Relaxed structures: MgAg2MnO4

Biaxial strain was applied to MgAg2MnO4 in the (001) plane. Positive strain is tensile. Indices refer to the conventional cell of the ordered crystal (P2/m). On the hexagonal axes of the simpler crystal in which Mg and Mn aren't told apart, (001) is of the type {0001}. The atoms and the rest of the lattice relaxed, so that the only stress is the imposed one.

MgAg2MnO4 (P2/m), spin-polarized, relaxed in PBEsol (our DFT code):
{"group": "P2/m", "cell": {"a": 5.174, "b": 2.95, "c": 6.353, "beta": 106.33}, "sites": [["Ag", "1a", 0, 0, 0], ["Ag", "1e", 0.5, 0.5, 0], ["Mg", "1f", 0, 0.5, 0.5], ["Mn", "1g", 0.5, 0, 0.5], ["O", "2m", 0.1358, 0, 0.3368], ["O", "2n", 0.4095, 0.5, 0.6617]]}

MgAg2MnO4 (P2/m), spin-polarized, relaxed in N12 (VASP):
{"group": "P2/m", "cell": {"a": 5.155, "b": 2.946, "c": 6.357, "beta": 106.4}, "sites": [["Ag", "1a", 0, 0, 0], ["Ag", "1e", 0.5, 0.5, 0], ["Mg", "1f", 0, 0.5, 0.5], ["Mn", "1g", 0.5, 0, 0.5], ["O", "2m", 0.1342, 0, 0.3385], ["O", "2n", 0.4081, 0.5, 0.6606]]}

MgAg2MnO4 (P2/m), -0.75% biaxial strain in the (001) plane, spin-polarized, relaxed in HSE06 (our DFT code):
{"group": "P2/m", "cell": {"a": 5.184, "b": 2.947, "c": 6.404, "beta": 106.66}, "sites": [["Ag", "1a", 0, 0, 0], ["Ag", "1e", 0.5, 0.5, 0], ["Mg", "1f", 0, 0.5, 0.5], ["Mn", "1g", 0.5, 0, 0.5], ["O", "2m", 0.1355, 0, 0.3382], ["O", "2n", 0.4107, 0.5, 0.6603]]}

MgAg2MnO4 (P2/m), -0.75% biaxial strain in the (001) plane, spin-polarized, relaxed in PBEsol (our DFT code):
{"group": "P2/m", "cell": {"a": 5.135, "b": 2.928, "c": 6.368, "beta": 106.17}, "sites": [["Ag", "1a", 0, 0, 0], ["Ag", "1e", 0.5, 0.5, 0], ["Mg", "1f", 0, 0.5, 0.5], ["Mn", "1g", 0.5, 0, 0.5], ["O", "2m", 0.135, 0, 0.3357], ["O", "2n", 0.4088, 0.5, 0.6622]]}

MgAg2MnO4 (P2/m), -0.75% biaxial strain in the (001) plane, spin-polarized, relaxed in r2SCAN (our DFT code):
{"group": "P2/m", "cell": {"a": 5.15, "b": 2.938, "c": 6.421, "beta": 106.36}, "sites": [["Ag", "1a", 0, 0, 0], ["Ag", "1e", 0.5, 0.5, 0], ["Mg", "1f", 0, 0.5, 0.5], ["Mn", "1g", 0.5, 0, 0.5], ["O", "2m", 0.1336, 0, 0.3371], ["O", "2n", 0.4085, 0.5, 0.6613]]}

MgAg2MnO4 (P2/m), -0.75% biaxial strain in the (001) plane, spin-polarized, relaxed in N12 (VASP):
{"group": "P2/m", "cell": {"a": 5.116, "b": 2.924, "c": 6.37, "beta": 106.23}, "sites": [["Ag", "1a", 0, 0, 0], ["Ag", "1e", 0.5, 0.5, 0], ["Mg", "1f", 0, 0.5, 0.5], ["Mn", "1g", 0.5, 0, 0.5], ["O", "2m", 0.1334, 0, 0.3373], ["O", "2n", 0.4075, 0.5, 0.6611]]}

MgAg2MnO4 (P2/m), -1.5% biaxial strain in the (001) plane, spin-polarized, relaxed in HSE06 (our DFT code):
{"group": "P2/m", "cell": {"a": 5.145, "b": 2.924, "c": 6.417, "beta": 106.53}, "sites": [["Ag", "1a", 0, 0, 0], ["Ag", "1e", 0.5, 0.5, 0], ["Mg", "1f", 0, 0.5, 0.5], ["Mn", "1g", 0.5, 0, 0.5], ["O", "2m", 0.1346, 0, 0.3372], ["O", "2n", 0.41, 0.5, 0.6607]]}

MgAg2MnO4 (P2/m), -1.5% biaxial strain in the (001) plane, spin-polarized, relaxed in PBEsol (our DFT code):
{"group": "P2/m", "cell": {"a": 5.097, "b": 2.906, "c": 6.383, "beta": 106.01}, "sites": [["Ag", "1a", 0, 0, 0], ["Ag", "1e", 0.5, 0.5, 0], ["Mg", "1f", 0, 0.5, 0.5], ["Mn", "1g", 0.5, 0, 0.5], ["O", "2m", 0.1341, 0, 0.3347], ["O", "2n", 0.4082, 0.5, 0.6626]]}

MgAg2MnO4 (P2/m), -1.5% biaxial strain in the (001) plane, spin-polarized, relaxed in r2SCAN (our DFT code):
{"group": "P2/m", "cell": {"a": 5.111, "b": 2.916, "c": 6.435, "beta": 106.22}, "sites": [["Ag", "1a", 0, 0, 0], ["Ag", "1e", 0.5, 0.5, 0], ["Mg", "1f", 0, 0.5, 0.5], ["Mn", "1g", 0.5, 0, 0.5], ["O", "2m", 0.1327, 0, 0.3361], ["O", "2n", 0.4079, 0.5, 0.6617]]}

MgAg2MnO4 (P2/m), -1.5% biaxial strain in the (001) plane, spin-polarized, relaxed in N12 (VASP):
{"group": "P2/m", "cell": {"a": 5.077, "b": 2.902, "c": 6.384, "beta": 106.05}, "sites": [["Ag", "1a", 0, 0, 0], ["Ag", "1e", 0.5, 0.5, 0], ["Mg", "1f", 0, 0.5, 0.5], ["Mn", "1g", 0.5, 0, 0.5], ["O", "2m", 0.1326, 0, 0.3362], ["O", "2n", 0.4067, 0.5, 0.6616]]}

MgAg2MnO4 (P2/m), -2.25% biaxial strain in the (001) plane, spin-polarized, relaxed in HSE06 (our DFT code):
{"group": "P2/m", "cell": {"a": 5.106, "b": 2.902, "c": 6.43, "beta": 106.4}, "sites": [["Ag", "1a", 0, 0, 0], ["Ag", "1e", 0.5, 0.5, 0], ["Mg", "1f", 0, 0.5, 0.5], ["Mn", "1g", 0.5, 0, 0.5], ["O", "2m", 0.1336, 0, 0.3361], ["O", "2n", 0.4094, 0.5, 0.6611]]}

MgAg2MnO4 (P2/m), -2.25% biaxial strain in the (001) plane, spin-polarized, relaxed in PBEsol (our DFT code):
{"group": "P2/m", "cell": {"a": 5.058, "b": 2.884, "c": 6.399, "beta": 105.86}, "sites": [["Ag", "1a", 0, 0, 0], ["Ag", "1e", 0.5, 0.5, 0], ["Mg", "1f", 0, 0.5, 0.5], ["Mn", "1g", 0.5, 0, 0.5], ["O", "2m", 0.1333, 0, 0.3336], ["O", "2n", 0.4077, 0.5, 0.6631]]}

MgAg2MnO4 (P2/m), -2.25% biaxial strain in the (001) plane, spin-polarized, relaxed in r2SCAN (our DFT code):
{"group": "P2/m", "cell": {"a": 5.072, "b": 2.894, "c": 6.449, "beta": 106.08}, "sites": [["Ag", "1a", 0, 0, 0], ["Ag", "1e", 0.5, 0.5, 0], ["Mg", "1f", 0, 0.5, 0.5], ["Mn", "1g", 0.5, 0, 0.5], ["O", "2m", 0.1317, 0, 0.335], ["O", "2n", 0.4074, 0.5, 0.6621]]}

MgAg2MnO4 (P2/m), -2.25% biaxial strain in the (001) plane, spin-polarized, relaxed in N12 (VASP):
{"group": "P2/m", "cell": {"a": 5.039, "b": 2.88, "c": 6.398, "beta": 105.89}, "sites": [["Ag", "1a", 0, 0, 0], ["Ag", "1e", 0.5, 0.5, 0], ["Mg", "1f", 0, 0.5, 0.5], ["Mn", "1g", 0.5, 0, 0.5], ["O", "2m", 0.1317, 0, 0.3351], ["O", "2n", 0.4062, 0.5, 0.6621]]}

MgAg2MnO4 (P2/m), -2.25% biaxial strain in the (001) plane, other dimensions held, spin-polarized, relaxed in HSE06 (our DFT code):
{"group": "P2/m", "cell": {"a": 5.106, "b": 2.902, "c": 6.378, "beta": 106.41}, "sites": [["Ag", "1a", 0, 0, 0], ["Ag", "1e", 0.5, 0.5, 0], ["Mg", "1f", 0, 0.5, 0.5], ["Mn", "1g", 0.5, 0, 0.5], ["O", "2m", 0.1338, 0, 0.3365], ["O", "2n", 0.4092, 0.5, 0.6612]]}

MgAg2MnO4 (P2/m), -2.25% biaxial strain in the (001) plane, other dimensions held, spin-polarized, relaxed in PBEsol (our DFT code):
{"group": "P2/m", "cell": {"a": 5.058, "b": 2.884, "c": 6.341, "beta": 105.98}, "sites": [["Ag", "1a", 0, 0, 0], ["Ag", "1e", 0.5, 0.5, 0], ["Mg", "1f", 0, 0.5, 0.5], ["Mn", "1g", 0.5, 0, 0.5], ["O", "2m", 0.1331, 0, 0.3341], ["O", "2n", 0.4076, 0.5, 0.6632]]}

MgAg2MnO4 (P2/m), -2.25% biaxial strain in the (001) plane, other dimensions held, spin-polarized, relaxed in r2SCAN (our DFT code):
{"group": "P2/m", "cell": {"a": 5.072, "b": 2.894, "c": 6.396, "beta": 106.15}, "sites": [["Ag", "1a", 0, 0, 0], ["Ag", "1e", 0.5, 0.5, 0], ["Mg", "1f", 0, 0.5, 0.5], ["Mn", "1g", 0.5, 0, 0.5], ["O", "2m", 0.1318, 0, 0.3354], ["O", "2n", 0.4073, 0.5, 0.6622]]}

MgAg2MnO4 (P2/m), -2.25% biaxial strain in the (001) plane, other dimensions held, spin-polarized, relaxed in N12 (VASP):
{"group": "P2/m", "cell": {"a": 5.039, "b": 2.88, "c": 6.346, "beta": 106.08}, "sites": [["Ag", "1a", 0, 0, 0], ["Ag", "1e", 0.5, 0.5, 0], ["Mg", "1f", 0, 0.5, 0.5], ["Mn", "1g", 0.5, 0, 0.5], ["O", "2m", 0.1313, 0, 0.3355], ["O", "2n", 0.4065, 0.5, 0.6622]]}
